Relaxed structures: amorphous SiO2/HfO2 with an oxide layer of 50% Sr and 50% U

Each slab has the added oxide between SiO2 below and HfO2 above. Learned potentials melted, quenched and relaxed it. DFT then relaxed only its middle, for up to 12 steps.

A slab (Hf24O112Si24Sr4U4), relaxed in r2SCAN:
168
Lattice="10.5 0 0 0 10.5 0 0 0 30" pbc="T T F"
O 3.967 4.629 5.286
O 3.258 1.998 5.521
O 1.226 3.705 5.578
O 4.621 7.228 5.619
Si 2.859 3.557 5.881
O 6.643 5.344 5.949
Si 5.016 5.669 6.033
O 9.648 1.973 6.35
O 9.304 4.615 6.329
O 6.356 9.007 6.284
O 3.869 9.921 6.338
O 8.404 7.239 6.387
O 8.76 9.915 6.511
Si 10.417 3.417 6.56
Si 4.815 8.59 6.553
Si 8.084 5.656 6.714
Si 3.644 0.997 6.768
Si 7.81 8.662 6.916
Si 8.967 0.831 7.298
O 5.014 1.647 7.357
O 2.965 3.715 7.493
O 4.716 5.544 7.611
O 2.458 1.23 7.91
O 7.546 1.38 7.857
O 0.539 3.223 8.079
O 4.599 8.04 8.083
O 8.011 5.58 8.343
O 2.336 6.853 8.267
Si 2.073 2.758 8.445
Si 6.07 1.26 8.504
Si 3.93 6.607 8.509
O 7.625 8.585 8.549
O 9.85 0.458 8.593
O 5.637 10.237 8.872
O 10.43 6.488 9.067
O 0.984 8.976 9.158
Si 1.221 7.387 9.314
Si 8.971 6.015 9.617
O 5.943 2.214 9.748
Si 6.506 9.118 9.657
Si 0.115 10.189 9.802
O 2.375 3.193 9.948
O 4.047 6.021 10.009
O 9.259 4.812 10.637
O 8.367 7.192 10.556
O 5.503 8.203 10.584
O 0.798 0.849 10.693
O 1.745 7.008 10.836
O 7.456 9.67 10.857
O 9.946 9.292 10.988
Si 5.804 2.518 11.329
Si 3.072 6.201 11.271
O 6.141 4.11 11.388
Si 8.562 8.569 11.4
Si 2.828 3.156 11.487
O 4.206 2.423 11.675
O 9.69 2.681 11.844
O 2.842 4.76 12.014
Si 0.361 1.593 12.116
Si 9.458 4.237 12.142
Si 5.422 7.685 12.13
O 6.662 1.664 12.287
O 6.412 6.45 12.332
O 1.721 2.468 12.405
O 3.859 7.124 12.357
Si 6.609 4.907 12.681
O 8.155 4.628 13.041
O 0.15 4.877 13.044
O 8.533 8.45 12.971
O 10.439 0.747 13.386
O 5.491 8.689 13.377
Sr 0.324 8.989 13.555
Sr 7.23 0.016 13.691
O 2.958 9.715 13.681
O 5.709 4.526 13.963
O 1.585 6.819 14.073
U 1.803 4.945 14.415
O 2.586 3.363 14.734
U 3.612 8.283 14.681
O 5.302 1.167 15.265
O 3.828 6.334 15.32
O 6.85 6.546 15.6
Sr 2.79 1.06 15.669
O 1.93 8.951 15.84
O 9.875 8.661 15.887
O 8.22 1.159 15.961
O 0.597 4.571 16.007
U 5.691 5.151 15.955
Sr 9.257 6.245 16.012
O 4.471 9.02 16.295
O 0.455 0.694 16.4
O 7.277 3.8 16.527
Hf 6.418 1.781 16.613
O 4.512 3.772 16.553
Si 9.525 1.12 16.922
O 0.652 6.966 17.429
U 0.616 8.86 17.384
O 2.784 0.156 17.96
O 6.181 0.199 18.006
O 9.533 2.42 17.975
O 9.196 10.46 18.065
O 9.382 5.042 18.24
O 5.87 5.294 18.226
O 2.428 2.751 18.273
O 2.523 5.249 18.269
O 9.014 7.845 18.25
O 2.652 8.086 18.313
O 5.98 8.066 18.346
O 5.9 2.72 18.448
Hf 0.8 4.114 18.432
Hf 4.236 9.296 18.407
Hf 4.09 4.019 18.723
Hf 7.642 4.089 18.66
Hf 7.624 9.213 18.72
Hf 2.446 1.259 19.68
O 0.728 0.221 19.79
Hf 9.504 6.617 19.804
Hf 2.384 6.717 19.779
Hf 5.971 1.31 19.899
Hf 9.573 1.28 19.863
Hf 5.87 6.689 19.863
O 4.3 0.188 19.956
O 0.705 5.428 19.958
O 7.636 5.538 20.028
O 7.719 0.209 20.134
O 0.585 2.789 20.142
O 4.186 5.497 20.113
O 7.793 2.77 20.199
O 0.637 7.915 20.221
O 4.159 2.72 20.282
O 4.218 8.036 20.25
O 7.637 8.027 20.351
O 2.438 1.619 21.928
O 5.935 1.62 21.927
O 9.434 1.618 21.924
O 2.438 6.869 21.927
O 5.931 6.869 21.928
O 9.436 6.868 21.924
O 2.439 4.146 22.119
O 5.933 4.146 22.121
O 9.438 4.144 22.119
O 2.439 9.395 22.12
O 5.934 9.397 22.118
O 9.436 9.396 22.119
Hf 0.688 3.03 22.407
Hf 4.186 3.028 22.411
Hf 7.685 3.03 22.408
Hf 0.686 8.281 22.405
Hf 4.187 8.278 22.409
Hf 7.685 8.281 22.408
Hf 2.439 0.365 23.511
Hf 5.937 0.366 23.511
Hf 9.437 0.368 23.508
Hf 2.438 5.615 23.51
Hf 5.935 5.614 23.512
Hf 9.438 5.615 23.507
O 0.683 1.661 23.881
O 4.19 1.659 23.887
O 7.689 1.66 23.883
O 0.69 4.467 23.934
O 4.185 4.465 23.942
O 7.686 4.466 23.934
O 0.684 6.909 23.877
O 4.186 6.908 23.885
O 7.688 6.907 23.878
O 0.689 9.72 23.932
O 4.187 9.716 23.938
O 7.685 9.717 23.934

A slab (Hf24O112Si24Sr4U4), relaxed in r2SCAN:
168
Lattice="10.5 0 0 0 10.5 0 0 0 30" pbc="T T F"
O 2.502 4.258 5.201
O 5.231 5.897 5.423
O 10.445 3.09 5.619
Si 3.899 4.96 5.85
O 7.493 2.953 6.045
O 7.966 6.501 6.08
Si 1.437 3.488 6.214
O 4.702 3.563 6.178
Si 9.06 3.06 6.56
Si 6.396 6.218 6.567
O 0.376 6.528 6.593
O 3.147 6.063 6.823
O 2.119 2.193 6.878
Si 6.14 3.351 6.927
Si 9.309 6.097 6.963
O 9.16 4.525 7.204
O 5.918 7.503 7.423
O 6.425 4.864 7.504
Si 1.668 5.991 7.513
O 9.197 1.808 7.593
O 1.319 4.409 7.574
O 5.834 2.175 7.997
O 3.481 0.656 8.243
O 5.696 10.062 8.161
Si 2.323 1.757 8.43
O 9.209 6.753 8.411
Si 6.169 8.598 8.582
Si 5.029 0.92 8.661
O 7.749 8.847 8.774
O 0.892 1.212 8.952
O 1.892 6.64 8.993
Si 9.854 1.72 9.075
O 2.913 2.787 9.536
Si 8.524 7.617 9.581
O 8.866 0.711 9.82
O 9.825 3.102 9.908
O 5.548 8.366 10.141
O 4.978 1.206 10.242
O 7.747 6.646 10.499
Si 1.629 6.343 10.565
O 9.311 8.691 10.604
Si 4.12 2.57 10.66
O 5.074 3.778 10.726
O 0.763 5.023 10.857
Si 8.721 10.166 10.992
O 0.992 7.714 11.131
Si 10.45 3.689 11.276
Sr 5.864 5.748 11.39
O 2.983 6.188 11.475
O 7.152 10.161 11.469
Si 5.921 9.091 11.571
O 0.848 2.531 11.99
O 3.424 2.138 12.069
O 4.598 9.799 12.196
O 9.779 10.496 12.19
O 9.272 4.125 12.288
O 2.086 0.069 12.67
O 6.367 8.052 12.745
Si 2.038 1.769 12.786
U 0.132 8.658 12.788
Si 3.073 6.545 13.074
O 2.688 8.159 13.232
Si 3.342 9.652 13.204
O 6.878 4.778 13.391
O 4.607 6.399 13.441
O 0.29 6.902 13.545
O 8.74 8.432 13.466
Si 8.334 4.203 13.601
O 4.628 3.418 13.981
Sr 6.177 1.464 14.095
O 2.324 5.553 14.111
Si 7.263 8.31 14.098
O 2.018 2.05 14.352
O 8.275 2.73 14.361
O 0.645 9.378 14.692
O 3.913 10.067 14.664
O 9.094 5.025 14.823
O 6.861 9.66 14.861
U 4.898 4.888 15.021
O 7.306 7.118 15.209
Hf 0.602 5.678 15.266
O 0.462 3.76 15.912
O 6.319 3.646 16.082
Hf 1.937 2.36 16.323
O 4.845 6.143 16.321
O 9.798 7.132 16.314
Si 3.817 10.055 16.311
U 8.642 3.414 16.471
O 6.375 1.182 16.62
O 3.56 3.736 16.585
Si 8.185 6.884 16.579
O 9.103 9.681 16.619
O 3.66 1.131 16.716
U 0.461 9.24 16.72
O 1.74 6.208 16.773
O 2.562 9.128 16.811
O 0.935 0.687 16.892
O 8.985 1.717 16.921
Hf 7.028 9.877 17.019
O 5.045 9.36 17.092
O 8.002 5.401 17.219
Hf 5.273 2.595 17.545
O 7.512 7.816 17.729
Hf 2.601 5.111 18.155
O 1.725 3.157 18.283
O 9.653 3.926 18.331
O 7.037 3.272 18.522
O 0.503 8.882 18.865
O 7.418 9.926 18.993
O 4.192 3.971 19.056
O 5.054 1.327 19.17
O 3.606 6.467 19.316
Hf 8.083 4.802 19.385
Sr 3.939 9.088 19.447
O 1.091 5.495 19.59
O 10.184 1.366 19.813
Hf 0.424 3.25 19.835
O 9.059 6.586 19.77
O 6.496 6.053 19.887
Hf 7.557 8.132 19.92
Sr 7.565 1.478 20.137
O 2.463 0.669 20.24
Hf 0.409 7.219 20.294
Hf 3.805 2.243 20.384
Hf 0.69 10.304 20.431
Hf 4.767 5.406 20.483
O 9.108 3.738 20.792
O 5.854 8.602 20.82
O 2.226 3.442 20.893
O 1.916 8.578 20.881
O 9.383 8.878 20.863
O 5.537 3.501 20.953
O 0.481 2.063 22.479
O 3.978 2.063 22.479
O 7.48 2.065 22.478
O 0.482 7.313 22.481
O 3.979 7.313 22.482
O 7.483 7.314 22.481
O 0.486 4.59 22.675
O 3.985 4.589 22.675
O 7.486 4.592 22.673
O 0.485 9.839 22.675
O 3.984 9.839 22.675
O 7.485 9.84 22.672
Hf 2.235 3.475 22.965
Hf 5.735 3.476 22.962
Hf 9.235 3.477 22.963
Hf 2.234 8.725 22.966
Hf 5.734 8.727 22.964
Hf 9.234 8.726 22.965
Hf 0.485 0.812 24.063
Hf 3.985 0.812 24.063
Hf 7.485 0.812 24.061
Hf 0.487 6.061 24.065
Hf 3.987 6.06 24.065
Hf 7.486 6.061 24.064
O 2.231 2.105 24.438
O 5.732 2.106 24.434
O 9.232 2.106 24.434
O 2.232 7.354 24.44
O 5.732 7.356 24.437
O 9.235 7.356 24.438
O 2.237 4.913 24.49
O 5.737 4.914 24.489
O 9.236 4.915 24.488
O 2.235 10.163 24.489
O 5.736 10.165 24.488
O 9.235 10.164 24.488

A slab (Hf24O112Si24Sr4U4), relaxed in r2SCAN:
168
Lattice="10.5 0 0 0 10.5 0 0 0 30" pbc="T T F"
O 4.016 4.548 5.428
O 1.372 5.433 5.547
O 9.2 5.596 5.5
O 5.059 8.904 5.509
O 6.581 5.103 5.634
O 3.246 7.139 5.607
O 7.426 7.683 5.673
O 7.062 10.428 5.746
O 5.934 2.507 5.792
O 8.515 2.015 5.895
O 2.529 9.743 5.886
Si 2.9 5.617 6.015
O 0.161 3.307 6.068
Si 5.436 4.038 6.099
Si 7.759 6.128 6.082
O 0.315 0.647 6.198
Si 0.003 4.905 6.221
Si 3.629 8.592 6.179
Si 6.535 8.962 6.175
Si 7.073 1.446 6.325
Si 9.963 1.967 6.598
Si 1.467 10.311 6.971
O 2.956 5.472 7.641
O 5.168 4.098 7.715
O 7.894 6.068 7.693
O 0.84 8.974 7.689
O 10.377 5.223 7.82
O 3.792 8.636 7.815
O 6.391 8.9 7.814
O 7.075 1.338 7.944
O 2.117 0.875 8.045
O 9.82 1.981 8.218
O 5.305 6.587 8.174
Si 4.356 5.309 8.439
O 4.625 1.343 8.523
Si 5.158 8.145 8.556
Si 9.157 5.873 8.673
O 9.58 7.395 9.127
Si 0.008 8.74 9.091
Si 3.168 1.244 9.213
Si 6.094 1.625 9.181
O 9.662 10.122 9.388
Si 9.838 1.232 9.671
O 2.82 2.688 9.814
O 6.454 3.115 9.79
O 8.607 4.849 9.841
O 3.86 5.083 9.949
O 0.998 4.716 10.204
O 4.99 8.399 10.152
O 1.129 8.524 10.227
O 3.3 0.032 10.313
O 6.302 0.566 10.377
O 8.698 2.102 10.427
Si 2.45 4.17 10.388
Si 7.895 3.509 10.457
O 0.542 1.336 10.783
Si 4.113 9.408 11.13
Si 1.408 8.444 11.814
Si 6.616 0.148 11.933
O 3.079 8.377 11.903
O 7.714 3.862 12.036
O 2.712 4.344 11.975
Sr 4.582 5.937 12.204
O 7.755 9.611 12.166
Si 1.035 0.993 12.316
O 5.097 9.959 12.309
Sr 0.309 4.98 12.547
O 0.953 9.868 12.479
O 2.508 1.548 12.561
O 0.625 7.329 12.608
O 5.218 3.563 12.729
O 6.752 1.465 12.884
Si 6.708 3.081 13.126
O 0.036 1.498 13.53
Hf 3.334 3.132 13.537
Sr 9.335 8.998 13.769
O 3.646 5.126 14.221
O 1.446 3.497 14.309
O 7.171 3.54 14.576
Si 0.471 2.349 14.92
O 7.884 7.299 14.877
O 3.918 1.966 15.036
Sr 4.543 9.997 15.047
O 9.69 3.013 15.618
O 4.947 7.587 15.656
O 0.988 5.928 15.844
O 10.073 9.884 15.848
Hf 4.171 5.781 15.936
O 1.356 1.516 16.026
O 2.319 9.303 15.952
O 6.718 9.428 16.011
O 6.145 5.445 16.222
U 6.979 7.406 16.516
O 7.425 1.828 16.695
U 7.883 3.673 16.656
O 8.619 5.419 16.758
Hf 3.257 2.272 16.885
O 4.192 3.985 17.11
U 0.979 9.887 17.147
O 4.705 0.846 17.407
U 0.962 5.841 17.647
O 3.115 6.188 17.613
O 1.634 3.656 17.728
Hf 6.991 0.052 17.791
O 0.209 7.843 17.863
O 8.19 8.9 18.033
O 10.341 0.429 18.472
O 2.338 1.21 18.457
O 9.469 3.514 18.466
O 6.435 3.776 18.493
O 6.211 6.724 18.502
O 5.597 9.341 18.707
Hf 4.818 5.044 18.837
O 2.477 9.015 18.752
Hf 0.61 2.371 18.869
Hf 3.911 10.495 19.159
O 7.257 1.112 19.382
O 1.346 5.999 19.523
O 9.151 6.341 19.461
Hf 9.376 8.258 19.614
O 4.217 6.577 20.106
Hf 5.806 7.941 20.132
Hf 6.107 2.503 20.197
O 4.531 3.884 20.347
Hf 9.356 4.57 20.253
Hf 2.454 7.695 20.268
O 4.558 1.29 20.369
O 0.527 3.413 20.549
O 0.622 8.522 20.651
O 7.67 8.514 20.664
O 4.098 8.978 20.712
O 7.705 3.717 20.755
O 2.447 5.154 22.323
O 5.949 5.156 22.322
O 9.447 5.154 22.321
O 2.446 10.407 22.334
O 5.949 10.406 22.332
O 9.445 10.406 22.337
O 2.447 2.626 22.521
O 5.944 2.627 22.522
O 9.445 2.627 22.523
O 2.447 7.88 22.526
O 5.946 7.879 22.526
O 9.447 7.88 22.527
Hf 0.697 3.741 22.803
Hf 4.196 3.74 22.806
Hf 7.695 3.741 22.804
Hf 0.697 8.994 22.819
Hf 4.197 8.992 22.816
Hf 7.696 8.993 22.817
Hf 2.446 1.157 23.916
Hf 5.946 1.155 23.915
Hf 9.445 1.159 23.918
Hf 2.446 6.402 23.908
Hf 5.946 6.402 23.908
Hf 9.446 6.401 23.909
O 0.696 2.303 24.333
O 4.194 2.3 24.337
O 7.694 2.302 24.334
O 0.696 5.106 24.278
O 4.197 5.106 24.279
O 7.699 5.107 24.279
O 0.696 7.547 24.337
O 4.195 7.546 24.338
O 7.694 7.547 24.337
O 0.697 10.361 24.293
O 4.2 10.358 24.29
O 7.694 10.36 24.293

A slab (Hf24O112Si24Sr4U4), relaxed in r2SCAN:
168
Lattice="10.5 0 0 0 10.5 0 0 0 30" pbc="T T F"
O 6.726 3.791 5.21
O 4.233 2.712 5.28
O 1.91 1.123 5.67
O 9.252 4.657 5.707
Si 5.255 3.833 5.896
O 4.84 5.424 5.874
O 0.233 6.815 6.024
O 0.331 9.541 6.045
Si 3.357 1.663 6.197
Si 7.985 3.82 6.238
O 4.16 0.255 6.424
O 8.543 8.26 6.499
O 8.288 2.269 6.557
Si 10.364 5.351 6.662
Si 10.164 8.204 6.659
Si 1.011 0.326 6.771
O 1.026 4.237 6.805
O 6.202 9.382 6.898
O 4.175 7.852 7.03
Si 4.406 6.244 7.24
Si 4.647 9.438 7.277
O 10.489 1.35 7.477
O 2.946 2.609 7.478
O 5.408 3.419 7.492
O 7.623 4.59 7.629
O 3.037 5.492 7.631
Si 7.622 9.087 7.552
Si 8.918 1.454 7.795
Si 2.288 4.052 7.806
O 8.337 10.475 7.889
O 1.908 10.267 7.996
O 9.9 5.67 8.194
O 10.433 8.205 8.273
O 5.475 5.844 8.449
Si 6.268 4.406 8.482
O 4.267 9.809 8.819
O 7.386 8.302 8.937
O 8.599 2.178 9.193
Si 10.288 6.881 9.2
O 1.944 3.799 9.371
Si 2.767 10.27 9.373
O 6.54 3.786 9.92
O 2.814 1.259 9.998
O 1.202 6.769 9.976
O 9.178 7.091 10.344
Si 7.929 2.969 10.399
Si 7.828 7.961 10.447
Si 1.963 2.597 10.51
O 2.131 9.254 10.492
O 8.849 4.128 11.041
O 0.591 2.189 11.14
Si 2.03 7.685 11.062
Sr 4.656 5.22 11.342
O 6.805 6.976 11.284
O 7.499 1.746 11.356
O 3.485 7.186 11.38
O 8.01 9.282 11.356
O 2.99 3.314 11.623
O 1.138 7.635 12.497
O 6.443 3.73 12.605
Si 9.206 4.522 12.574
O 0.197 5.15 12.707
O 4.707 1.734 12.803
Si 6.992 6.76 12.92
Si 7.618 9.586 12.933
Si 3.428 2.7 13.09
O 6.168 10.286 13.063
O 8.167 5.659 13.189
Sr 0.119 1.387 13.297
U 6.772 2.002 13.257
O 5.526 6.343 13.422
O 8.953 3.234 13.54
Si 0.907 6.381 13.545
O 8.55 0.2 13.602
O 7.549 8.106 13.61
Sr 3.822 10.095 13.732
O 2.374 1.735 13.759
O 4.026 4.028 13.859
O 2.333 5.98 14.245
O 10.471 6.623 14.849
O 6.479 2.765 15.124
U 4.274 5.669 15.174
Sr 8.086 4.55 15.566
O 1.54 10.12 15.556
O 4.331 0.95 15.727
O 6.04 5.828 15.992
O 10.467 4.051 16.136
O 3.859 7.39 16.05
O 6.5 9.584 16.114
O 8.869 8.29 16.366
O 9.948 1.338 16.495
O 4.193 3.962 16.643
Hf 0.525 6.006 16.703
Hf 10.488 9.614 16.716
Hf 5.43 2.272 16.847
Hf 2.764 0.59 16.874
O 1.892 2.373 16.893
Si 0.337 2.666 16.893
O 1.072 7.917 17.183
O 7.3 1.824 17.419
U 7.248 8.697 17.473
O 2.299 5.621 17.57
O 3.732 9.456 17.823
Hf 2.932 7.634 18.041
O 9.663 6.012 18.126
O 8.909 9.893 18.239
O 4.149 1.412 18.27
O 1.018 10.39 18.259
O 10.273 2.889 18.445
Hf 8.8 1.384 18.503
O 5.644 3.529 18.588
Hf 3.819 4.466 18.627
O 4.513 6.43 18.728
O 6.199 9.969 18.87
O 7.45 7.478 19.161
O 2.424 3.573 19.668
O 2.306 8.357 19.775
U 4.446 10.351 19.75
Hf 9.199 6.382 19.984
O 8.049 2.202 20.085
Hf 0.932 9.741 20.224
O 2.703 0.424 20.327
Hf 0.7 3.085 20.306
O 7.489 5.202 20.305
Hf 5.854 6.573 20.29
Hf 6.504 3.292 20.378
O 0.002 1.177 20.618
O 10.052 8.196 20.626
O 5.219 1.506 20.732
O 4.889 4.804 20.721
O 10.206 4.785 20.723
O 4.996 8.322 20.752
O 0.986 3.059 22.41
O 6.236 3.062 22.409
O 0.983 6.55 22.411
O 6.235 6.552 22.411
O 0.982 10.051 22.407
O 6.231 10.056 22.406
O 3.708 3.052 22.61
O 8.957 3.054 22.604
O 3.706 6.55 22.61
O 8.956 6.553 22.607
O 3.703 10.048 22.604
O 8.955 10.054 22.598
Hf 4.817 1.3 22.891
Hf 10.069 1.304 22.89
Hf 4.822 4.802 22.898
Hf 10.072 4.803 22.894
Hf 4.817 8.3 22.893
Hf 10.069 8.303 22.89
Hf 2.233 3.05 23.997
Hf 7.484 3.052 23.994
Hf 2.232 6.547 23.999
Hf 7.484 6.553 23.996
Hf 2.231 10.046 23.994
Hf 7.483 10.052 23.99
O 0.935 1.304 24.363
O 3.376 1.294 24.417
O 6.186 1.306 24.363
O 8.628 1.3 24.415
O 0.939 4.802 24.372
O 3.381 4.798 24.423
O 6.19 4.805 24.373
O 8.631 4.801 24.417
O 0.935 8.299 24.366
O 3.377 8.3 24.421
O 6.187 8.307 24.364
O 8.628 8.306 24.416

A slab (Hf24O112Si24Sr4U4), relaxed in r2SCAN:
168
Lattice="10.5 0 0 0 10.5 0 0 0 30" pbc="T T F"
O 2.177 1.953 5.034
O 4.917 3.121 5.296
O 10.025 1.533 5.452
O 7.594 2.522 5.548
O 1.139 9.95 5.554
O 7.888 10.375 5.681
Si 1.027 1.058 5.812
Si 3.613 2.255 5.807
O 4.228 0.771 5.981
Si 8.544 1.323 6.097
Si 6.32 3.353 6.133
O 6.665 4.953 6.141
O 7.317 7.693 6.078
O 0.892 7.412 6.293
O 9.104 5.886 6.414
O 3.289 8.769 6.432
O 0.946 4.78 6.635
Si 1.653 8.799 6.601
Si 7.544 6.204 6.721
Si 7.343 9.203 6.681
Si 0.102 6.146 6.943
Si 4.272 9.977 6.951
O 3.107 3.1 7.107
O 5.803 9.532 7.073
O 1.308 1.248 7.418
O 6.145 2.661 7.612
Si 2.081 4.221 7.642
O 8.712 1.345 7.741
O 3.034 5.487 7.998
O 8.376 9.32 7.961
O 1.35 9.315 8.143
O 3.615 0.023 8.336
O 7.179 6.339 8.3
Si 2.012 0.276 8.529
O 10.498 6.438 8.522
Si 8.544 0.18 8.865
O 5.22 4.431 8.934
Si 6.151 3.17 9.142
O 1.169 4.096 9.062
Si 4.126 5.527 9.201
O 4.876 6.936 9.383
O 7.073 0.433 9.478
Si 6.524 6.961 9.636
O 7.625 3.598 9.663
Si 0.338 5.378 9.695
O 1.848 0.923 10.019
O 9.605 0.073 10.058
O 6.934 8.341 10.236
O 5.601 2.238 10.371
O 3.507 5.013 10.618
O 9.527 5.019 10.574
O 6.883 5.844 10.812
O 1.206 6.193 10.822
Si 6.523 0.976 10.878
Si 7.939 4.595 10.918
Si 9.301 0.516 11.601
Si 1.657 0.949 11.639
Si 2.54 5.763 11.629
O 7.936 1.372 11.694
O 5.726 0.12 11.948
O 0.113 1.352 12.034
O 2 9.989 12.199
O 3.295 7.032 12.281
O 8.003 4.141 12.431
Sr 6.333 8.338 12.417
O 2.506 2.069 12.504
O 9.109 9.698 12.536
O 1.942 4.692 12.745
Sr 9.903 5.291 13.134
O 8.418 7.244 13.283
O 0.464 7.793 13.281
Hf 2.358 8.447 13.382
Si 2.623 3.378 13.488
Si 9.471 8.42 13.471
Sr 5.287 1.489 13.846
O 4.167 3.64 13.752
O 4.026 9.749 14.163
O 1.814 3.28 14.941
Sr 4.856 5.576 14.931
O 2.818 6.974 14.874
O 9.382 8.942 15.034
O 1.815 9.323 15.278
O 6.109 8.038 15.372
Si 3.203 10.144 15.488
O 3.098 1.221 15.736
O 6.07 2.977 15.828
O 5.972 0.357 16.412
Hf 2.377 7.672 16.621
O 3.832 3.99 16.815
O 0.679 6.433 16.791
O 8.174 6.444 16.761
U 9.526 7.926 16.825
O 3.747 9.342 16.837
U 2.298 2.772 16.999
O 4.201 6.699 17.049
U 5.943 8.913 17.027
O 0.501 3.854 17.231
O 0.532 8.907 17.418
O 7.911 3.744 17.477
O 7.917 9.151 17.497
U 6.108 2.419 17.599
O 0.829 1.468 17.915
O 7.986 1.319 17.998
O 4.166 1.672 18.092
Hf 9.532 2.723 18.188
Hf 4.111 5.484 18.59
Hf 7.72 5.515 18.593
O 6.213 7.106 18.61
O 5.864 4.459 18.659
Hf 0.725 5.509 18.676
O 2.363 6.996 18.718
O 2.412 4.363 18.841
O 9.494 7.021 18.846
O 5.889 9.827 19.031
O 9.513 4.491 19.221
O 2.534 9.784 19.315
O 9.571 9.866 19.532
Hf 0.861 0.335 19.814
Hf 7.781 0.27 19.767
Hf 4.137 0.435 19.797
O 6.114 1.816 19.813
O 9.556 1.866 20.004
O 2.495 1.7 20.128
O 4.271 6.256 20.531
Hf 6.003 7.813 20.473
Hf 2.542 7.939 20.489
O 7.627 6.164 20.606
O 0.778 6.265 20.639
Hf 9.563 8.023 20.579
O 4.318 8.912 20.798
O 7.678 8.881 20.759
O 0.837 8.922 20.925
O 4.282 3.586 21.517
O 0.779 3.579 21.561
O 7.772 3.553 21.562
O 4.384 1.034 21.743
O 7.747 0.987 21.723
O 0.694 1.015 21.776
Hf 6.029 2.596 21.941
Hf 2.518 2.61 21.961
Hf 9.534 2.608 21.984
O 2.504 7.015 22.369
O 6.006 7.014 22.363
O 9.518 7.011 22.368
Hf 0.776 5.477 22.567
Hf 4.276 5.481 22.566
Hf 7.781 5.478 22.565
O 2.509 9.585 23.045
O 6.014 9.587 23.034
O 9.509 9.581 23.048
O 2.525 4.492 23.064
O 6.026 4.495 23.063
O 9.524 4.488 23.073
Hf 0.755 0.184 23.593
Hf 4.256 0.186 23.582
Hf 7.757 0.186 23.594
O 2.515 1.522 23.748
O 6.013 1.522 23.75
O 9.516 1.518 23.766
Hf 2.512 7.917 24.174
Hf 6.012 7.922 24.169
Hf 9.515 7.914 24.176
O 0.766 6.663 24.312
O 4.265 6.667 24.306
O 7.766 6.669 24.303
O 0.761 9.104 24.894
O 4.268 9.108 24.886
O 7.755 9.107 24.894
